Relaxed crystal structures

Na3AgS2 (R-3c), relaxed in HSE06:
{"group": "R-3c", "cell": {"a": 7.552, "c": 17.122}, "sites": [["Na", "18e", 0.274, 0, 0.25], ["Ag", "6b", 0, 0, 0], ["S", "12c", 0, 0, 0.1365]]}

K3AuS2 (R-3c), relaxed in HSE06:
{"group": "R-3c", "cell": {"a": 8.68, "c": 17.718}, "sites": [["K", "18e", 0.2822, 0, 0.25], ["Au", "6b", 0, 0, 0], ["S", "12c", 0, 0, 0.1306]]}

Li3AgS2 (Ibam), relaxed in HSE06:
{"group": "Ibam", "cell": {"a": 5.859, "b": 11.616, "c": 6.088}, "sites": [["Li", "4a", 0, 0, 0.25], ["Li", "8g", 0, 0.2639, 0.25], ["Ag", "4d", 0.5, 0, 0], ["S", "8j", 0.2103, 0.1404, 0]]}

Li3AuS2 (Ibam), relaxed in HSE06:
{"group": "Ibam", "cell": {"a": 5.774, "b": 11.279, "c": 6.298}, "sites": [["Li", "4a", 0, 0, 0.25], ["Li", "8g", 0, 0.2709, 0.25], ["Au", "4d", 0.5, 0, 0], ["S", "8j", 0.2075, 0.141, 0]]}

Y3GaS2 (Immm), relaxed in HSE06:
{"group": "Immm", "cell": {"a": 3.881, "b": 5.677, "c": 12.297}, "sites": [["Y", "2a", 0, 0, 0], ["Y", "4i", 0, 0, 0.3275], ["Ga", "2d", 0.5, 0, 0.5], ["S", "4j", 0.5, 0, 0.1669]]}

Y3GaS2 (C2/m), relaxed in HSE06:
{"group": "C2/m", "cell": {"a": 6.874, "b": 11.955, "c": 7.002, "beta": 109.07}, "sites": [["Y", "4i", 0.2507, 0, 0.2488], ["Y", "8j", 0.2492, 0.3347, 0.2521], ["Ga", "4g", 0, 0.1689, 0], ["S", "2b", 0, 0.5, 0], ["S", "2c", 0, 0, 0.5], ["S", "4h", 0, 0.3367, 0.5]]}
